Relaxed structures from a DFT study of AlH2(CH3CH(CH3)O) adsorbed on Al-terminated γ-TiAl(110)

They can include metastable forms and reference structures, such as a clean host or a free molecule. Learned potentials proposed many of the starting structures, and made any amorphous part.

A slab (Al49C3H9OTi36), relaxed in rev-vdW-DF2 with the first 48 atoms held:
98
Lattice="12.1905 0 0 -4.0635 11.2331 0 0 0 27.5" pbc="T T F"
Al 0 1.404 6
Al 4.064 1.404 6
Al 8.127 1.404 6
Al 0 4.212 6
Al 4.064 4.212 6
Al 8.127 4.212 6
Al 0 7.021 6
Al 4.064 7.021 6
Al 8.127 7.021 6
Al 0 9.829 6
Al 4.064 9.829 6
Al 8.127 9.829 6
Ti 2.032 0 7.404
Ti 6.095 0 7.404
Ti 10.159 0 7.404
Ti 2.032 2.808 7.404
Ti 6.095 2.808 7.404
Ti 10.159 2.808 7.404
Ti -2.032 5.617 7.404
Ti 2.032 5.617 7.404
Ti 6.095 5.617 7.404
Ti -2.032 8.425 7.404
Ti 2.032 8.425 7.404
Ti 6.095 8.425 7.404
Al 0 1.404 8.808
Al 4.064 1.404 8.808
Al 8.127 1.404 8.808
Al 0 4.212 8.808
Al 4.064 4.212 8.808
Al 8.127 4.212 8.808
Al 0 7.021 8.808
Al 4.064 7.021 8.808
Al 8.127 7.021 8.808
Al 0 9.829 8.808
Al 4.064 9.829 8.808
Al 8.127 9.829 8.808
Ti 2.032 0 10.212
Ti 6.095 0 10.212
Ti 10.159 0 10.212
Ti 2.032 2.808 10.212
Ti 6.095 2.808 10.212
Ti 10.159 2.808 10.212
Ti -2.032 5.617 10.212
Ti 2.032 5.617 10.212
Ti 6.095 5.617 10.212
Ti -2.032 8.425 10.212
Ti 2.032 8.425 10.212
Ti 6.095 8.425 10.212
Al 0.003 1.408 11.631
Al 4.06 1.399 11.632
Al 8.128 1.405 11.632
Al 0 4.224 11.636
Al 4.065 4.217 11.636
Al 8.127 4.21 11.629
Al 4.072 7.013 11.645
Al 8.119 7.015 11.642
Al -0.001 9.816 11.645
Al 4.066 9.828 11.631
Al 8.128 9.833 11.623
Al -0.001 7.032 11.652
Ti 10.16 0.004 13.028
Ti 2.022 2.817 13.043
Ti 6.089 2.798 13.021
Ti 10.177 2.815 13.043
Ti 6.105 8.42 13.023
Ti -2.025 11.23 13.04
Ti 2.025 11.227 13.042
Ti 2.028 5.635 13.067
Ti 6.11 5.606 13.08
Ti 10.144 5.633 13.061
Ti -2.095 8.419 13.087
Ti 2.084 8.417 13.091
Al 4.04 4.199 14.342
Al 8.135 4.187 14.331
Al 8.116 9.862 14.339
Al 0.003 1.409 14.354
Al 4.059 1.403 14.358
Al 8.132 1.412 14.351
Al -0.002 4.228 14.369
Al -0.01 7.035 14.382
Al -0.002 9.816 14.361
Al 4.083 9.852 14.361
Al 4.027 7.044 14.55
Al 8.163 7.047 14.571
Al 5.977 5.833 15.885
H 4.588 6.941 16.198
O 7.473 6.857 16.308
H -2.391 8.081 17.041
H 5.771 4.84 17.128
H 7.612 9.425 17.275
H 9.815 6.355 17.496
C 7.867 7.302 17.645
C 9.382 7.336 17.739
H 6.128 8.592 17.813
C 7.218 8.643 17.944
H 7.469 6.537 18.334
H -2.501 7.612 18.758
H 7.431 8.944 18.981

A slab (Al49C3H9OTi36), relaxed in rev-vdW-DF2 with the first 48 atoms held:
98
Lattice="12.1905 0 0 -4.0635 11.2331 0 0 0 27.5" pbc="T T F"
Al 0 1.404 6
Al 4.064 1.404 6
Al 8.127 1.404 6
Al 0 4.212 6
Al 4.064 4.212 6
Al 8.127 4.212 6
Al 0 7.021 6
Al 4.064 7.021 6
Al 8.127 7.021 6
Al 0 9.829 6
Al 4.064 9.829 6
Al 8.127 9.829 6
Ti 2.032 0 7.404
Ti 6.095 0 7.404
Ti 10.159 0 7.404
Ti 2.032 2.808 7.404
Ti 6.095 2.808 7.404
Ti 10.159 2.808 7.404
Ti -2.032 5.617 7.404
Ti 2.032 5.617 7.404
Ti 6.095 5.617 7.404
Ti -2.032 8.425 7.404
Ti 2.032 8.425 7.404
Ti 6.095 8.425 7.404
Al 0 1.404 8.808
Al 4.064 1.404 8.808
Al 8.127 1.404 8.808
Al 0 4.212 8.808
Al 4.064 4.212 8.808
Al 8.127 4.212 8.808
Al 0 7.021 8.808
Al 4.064 7.021 8.808
Al 8.127 7.021 8.808
Al 0 9.829 8.808
Al 4.064 9.829 8.808
Al 8.127 9.829 8.808
Ti 2.032 0 10.212
Ti 6.095 0 10.212
Ti 10.159 0 10.212
Ti 2.032 2.808 10.212
Ti 6.095 2.808 10.212
Ti 10.159 2.808 10.212
Ti -2.032 5.617 10.212
Ti 2.032 5.617 10.212
Ti 6.095 5.617 10.212
Ti -2.032 8.425 10.212
Ti 2.032 8.425 10.212
Ti 6.095 8.425 10.212
Al -0.003 1.399 11.631
Al 4.065 1.404 11.632
Al 8.131 1.409 11.631
Al 0.001 4.217 11.636
Al 4.063 4.21 11.628
Al 8.128 4.223 11.636
Al 0.008 7.014 11.645
Al 4.056 7.015 11.641
Al 0.002 9.828 11.631
Al 4.065 9.833 11.626
Al 8.127 9.816 11.644
Al 8.127 7.031 11.652
Ti 6.098 0.005 13.031
Ti 10.167 -0.001 13.039
Ti 2.024 2.796 13.019
Ti 6.113 2.813 13.044
Ti 10.152 2.817 13.044
Ti 2.041 8.422 13.022
Ti -2.039 11.226 13.042
Ti -2.033 5.634 13.069
Ti 2.042 5.606 13.08
Ti 6.086 5.628 13.057
Ti -1.982 8.417 13.091
Ti 6.038 8.419 13.086
Al -0.018 4.199 14.346
Al 4.067 4.185 14.328
Al 4.057 9.863 14.346
Al -0.003 1.403 14.359
Al 4.067 1.412 14.351
Al 8.132 1.41 14.354
Al 8.127 4.226 14.369
Al 8.115 7.033 14.386
Al 8.124 9.817 14.362
Al 0.018 9.851 14.361
Al -0.034 7.043 14.55
Al 4.099 7.038 14.53
Al 1.929 5.87 15.9
H 0.528 6.956 16.199
O 3.429 6.913 16.269
H 1.709 4.851 17.118
H 4.686 8.241 17.202
H 5.609 5.945 17.459
C 4.017 7.415 17.509
H 2.343 8.741 17.876
C 4.838 6.31 18.154
H 4.19 5.466 18.435
C 2.914 7.96 18.399
H 2.223 7.157 18.697
H 5.337 6.684 19.06
H 3.346 8.396 19.311

A slab (Al49C3H9OTi36), relaxed in rev-vdW-DF2 with the first 48 atoms held:
98
Lattice="12.1905 0 0 -4.0635 11.2331 0 0 0 27.5" pbc="T T F"
Al 0 1.404 6
Al 4.064 1.404 6
Al 8.127 1.404 6
Al 0 4.212 6
Al 4.064 4.212 6
Al 8.127 4.212 6
Al 0 7.021 6
Al 4.064 7.021 6
Al 8.127 7.021 6
Al 0 9.829 6
Al 4.064 9.829 6
Al 8.127 9.829 6
Ti 2.032 0 7.404
Ti 6.095 0 7.404
Ti 10.159 0 7.404
Ti 2.032 2.808 7.404
Ti 6.095 2.808 7.404
Ti 10.159 2.808 7.404
Ti -2.032 5.617 7.404
Ti 2.032 5.617 7.404
Ti 6.095 5.617 7.404
Ti -2.032 8.425 7.404
Ti 2.032 8.425 7.404
Ti 6.095 8.425 7.404
Al 0 1.404 8.808
Al 4.064 1.404 8.808
Al 8.127 1.404 8.808
Al 0 4.212 8.808
Al 4.064 4.212 8.808
Al 8.127 4.212 8.808
Al 0 7.021 8.808
Al 4.064 7.021 8.808
Al 8.127 7.021 8.808
Al 0 9.829 8.808
Al 4.064 9.829 8.808
Al 8.127 9.829 8.808
Ti 2.032 0 10.212
Ti 6.095 0 10.212
Ti 10.159 0 10.212
Ti 2.032 2.808 10.212
Ti 6.095 2.808 10.212
Ti 10.159 2.808 10.212
Ti -2.032 5.617 10.212
Ti 2.032 5.617 10.212
Ti 6.095 5.617 10.212
Ti -2.032 8.425 10.212
Ti 2.032 8.425 10.212
Ti 6.095 8.425 10.212
Al -0.002 1.391 11.644
Al 4.062 1.399 11.63
Al 8.131 1.425 11.627
Al -0.001 4.2 11.632
Al 4.056 4.203 11.621
Al 8.13 4.233 11.64
Al 0.003 7.016 11.639
Al 4.053 7.026 11.621
Al 0.013 9.833 11.618
Al 4.058 9.832 11.623
Al 8.139 7.023 11.659
Al 8.123 9.819 11.65
Ti 6.122 0.026 13.014
Ti 10.109 0.008 13.039
Ti 2.045 2.772 13.049
Ti 6.082 2.829 13.033
Ti 2.052 5.605 13.013
Ti 6.022 5.632 13.043
Ti 2.014 8.422 13.037
Ti 10.146 2.824 13.062
Ti -1.974 5.622 13.078
Ti -1.976 8.43 13.088
Ti 6.042 8.418 13.055
Ti -2.014 11.191 13.076
Al 0.066 4.175 14.337
Al 8.064 4.24 14.335
Al -0.005 1.375 14.36
Al 4.096 1.403 14.356
Al 8.107 1.431 14.362
Al 4.046 4.202 14.363
Al 4.016 7.025 14.367
Al 8.079 7.032 14.361
H -1.716 9.815 14.39
Al 4.036 9.836 14.356
Al 8.028 9.819 14.361
Al 0.156 9.867 14.362
Al 0.183 7.049 14.541
Al -1.931 5.709 15.744
O -0.49 6.779 16.281
H 9.658 5.206 17.146
H 1.673 8.252 17.067
H -0.661 9.37 17.174
H 1.841 6.546 17.564
C -0.196 7.294 17.615
H -2.065 8.399 17.696
C 1.303 7.484 17.766
C -0.99 8.568 17.856
H -0.545 6.512 18.311
H 1.54 7.808 18.79
H -0.844 8.92 18.888

A slab (Al49C3H9OTi36), relaxed in rev-vdW-DF2 with the first 48 atoms held:
98
Lattice="12.1905 0 0 -4.0635 11.2331 0 0 0 27.5" pbc="T T F"
Al 0 1.404 6
Al 4.064 1.404 6
Al 8.127 1.404 6
Al 0 4.212 6
Al 4.064 4.212 6
Al 8.127 4.212 6
Al 0 7.021 6
Al 4.064 7.021 6
Al 8.127 7.021 6
Al 0 9.829 6
Al 4.064 9.829 6
Al 8.127 9.829 6
Ti 2.032 0 7.404
Ti 6.095 0 7.404
Ti 10.159 0 7.404
Ti 2.032 2.808 7.404
Ti 6.095 2.808 7.404
Ti 10.159 2.808 7.404
Ti -2.032 5.617 7.404
Ti 2.032 5.617 7.404
Ti 6.095 5.617 7.404
Ti -2.032 8.425 7.404
Ti 2.032 8.425 7.404
Ti 6.095 8.425 7.404
Al 0 1.404 8.808
Al 4.064 1.404 8.808
Al 8.127 1.404 8.808
Al 0 4.212 8.808
Al 4.064 4.212 8.808
Al 8.127 4.212 8.808
Al 0 7.021 8.808
Al 4.064 7.021 8.808
Al 8.127 7.021 8.808
Al 0 9.829 8.808
Al 4.064 9.829 8.808
Al 8.127 9.829 8.808
Ti 2.032 0 10.212
Ti 6.095 0 10.212
Ti 10.159 0 10.212
Ti 2.032 2.808 10.212
Ti 6.095 2.808 10.212
Ti 10.159 2.808 10.212
Ti -2.032 5.617 10.212
Ti 2.032 5.617 10.212
Ti 6.095 5.617 10.212
Ti -2.032 8.425 10.212
Ti 2.032 8.425 10.212
Ti 6.095 8.425 10.212
Al -0.002 1.405 11.631
Al 4.064 1.417 11.645
Al 8.126 1.4 11.626
Al -0.008 4.219 11.645
Al 8.134 4.218 11.641
Al -0.001 7.016 11.636
Al 4.062 7.011 11.636
Al 8.128 7.024 11.628
Al 0.003 9.835 11.632
Al 4.06 9.825 11.631
Al 8.126 9.829 11.632
Al 4.064 4.202 11.652
Ti 2.039 0.008 13.042
Ti 6.087 0.002 13.039
Ti 10.15 2.812 13.023
Ti -2.024 8.437 13.019
Ti 2.039 8.417 13.044
Ti 6.078 8.421 13.044
Ti 6.092 11.229 13.031
Ti 1.982 2.817 13.091
Ti 6.153 2.814 13.087
Ti 2.033 5.599 13.069
Ti 6.105 5.605 13.058
Ti 10.149 5.628 13.08
Al 8.134 1.372 14.347
Al 0.019 7.035 14.345
Al 8.123 7.049 14.326
Al -0.017 1.382 14.362
Al 4.066 1.416 14.362
Al 4.075 4.201 14.386
Al 4.063 7.008 14.37
Al 0.004 9.831 14.359
Al 4.059 9.824 14.354
Al 8.124 9.822 14.351
Al 8.093 4.196 14.531
Al 0.036 4.191 14.551
Al -1.927 5.366 15.899
H -0.527 4.279 16.201
O 8.762 4.326 16.27
H -1.708 6.388 17.115
H 7.477 3.036 17.217
H 6.573 5.349 17.397
C 8.149 3.865 17.514
H 9.808 2.538 17.944
C 7.328 4.994 18.115
C 9.231 3.334 18.437
H 7.979 5.839 18.387
H 9.921 4.14 18.73
H 6.808 4.647 19.02
H 8.779 2.922 19.35

A slab (Al49C3H9OTi36), relaxed in rev-vdW-DF2 with the first 48 atoms held:
98
Lattice="12.1905 0 0 -4.0635 11.2331 0 0 0 27.5" pbc="T T F"
Al 0 1.404 6
Al 4.064 1.404 6
Al 8.127 1.404 6
Al 0 4.212 6
Al 4.064 4.212 6
Al 8.127 4.212 6
Al 0 7.021 6
Al 4.064 7.021 6
Al 8.127 7.021 6
Al 0 9.829 6
Al 4.064 9.829 6
Al 8.127 9.829 6
Ti 2.032 0 7.404
Ti 6.095 0 7.404
Ti 10.159 0 7.404
Ti 2.032 2.808 7.404
Ti 6.095 2.808 7.404
Ti 10.159 2.808 7.404
Ti -2.032 5.617 7.404
Ti 2.032 5.617 7.404
Ti 6.095 5.617 7.404
Ti -2.032 8.425 7.404
Ti 2.032 8.425 7.404
Ti 6.095 8.425 7.404
Al 0 1.404 8.808
Al 4.064 1.404 8.808
Al 8.127 1.404 8.808
Al 0 4.212 8.808
Al 4.064 4.212 8.808
Al 8.127 4.212 8.808
Al 0 7.021 8.808
Al 4.064 7.021 8.808
Al 8.127 7.021 8.808
Al 0 9.829 8.808
Al 4.064 9.829 8.808
Al 8.127 9.829 8.808
Ti 2.032 0 10.212
Ti 6.095 0 10.212
Ti 10.159 0 10.212
Ti 2.032 2.808 10.212
Ti 6.095 2.808 10.212
Ti 10.159 2.808 10.212
Ti -2.032 5.617 10.212
Ti 2.032 5.617 10.212
Ti 6.095 5.617 10.212
Ti -2.032 8.425 10.212
Ti 2.032 8.425 10.212
Ti 6.095 8.425 10.212
Al 4.073 1.411 11.646
Al 8.121 1.41 11.64
Al -0.002 4.201 11.635
Al 4.065 4.208 11.637
Al 8.129 4.215 11.626
Al -0.002 7.02 11.631
Al 4.06 7.017 11.632
Al 8.133 7.028 11.632
Al 0.004 9.832 11.632
Al 4.062 9.825 11.623
Al 8.127 9.841 11.645
Al -0.002 1.393 11.652
Ti 6.115 0.009 13.03
Ti -2.017 5.616 13.041
Ti 2.013 5.604 13.044
Ti 6.102 5.624 13.022
Ti -2.032 8.437 13.045
Ti 2.028 8.421 13.029
Ti 6.101 8.424 13.039
Ti 2.079 0.008 13.092
Ti 10.094 0.005 13.085
Ti 2.029 2.79 13.066
Ti 6.11 2.817 13.082
Ti 10.146 2.793 13.06
Al 4.044 4.227 14.343
Al 8.141 4.239 14.323
Al 4.05 9.793 14.342
Al -0.014 1.389 14.383
Al -0.006 4.198 14.369
Al 0.001 7.019 14.356
Al 4.057 7.008 14.35
Al 8.135 7.025 14.357
Al 0.02 9.812 14.361
Al 8.123 9.841 14.361
Al 4.019 1.383 14.553
Al 8.165 1.382 14.565
Al 5.979 2.565 15.889
H 4.582 1.471 16.2
O 7.486 1.554 16.312
H 9.953 2.382 17.086
H 5.779 3.568 17.125
H 5.393 11.064 17.104
C 8.088 1.427 17.641
H 3.782 10.503 17.643
H 8.71 3.506 17.708
C 8.633 0.019 17.811
C 9.146 2.503 17.827
H 7.262 1.595 18.353
H 9.586 2.434 18.833
H 4.959 11.121 18.832
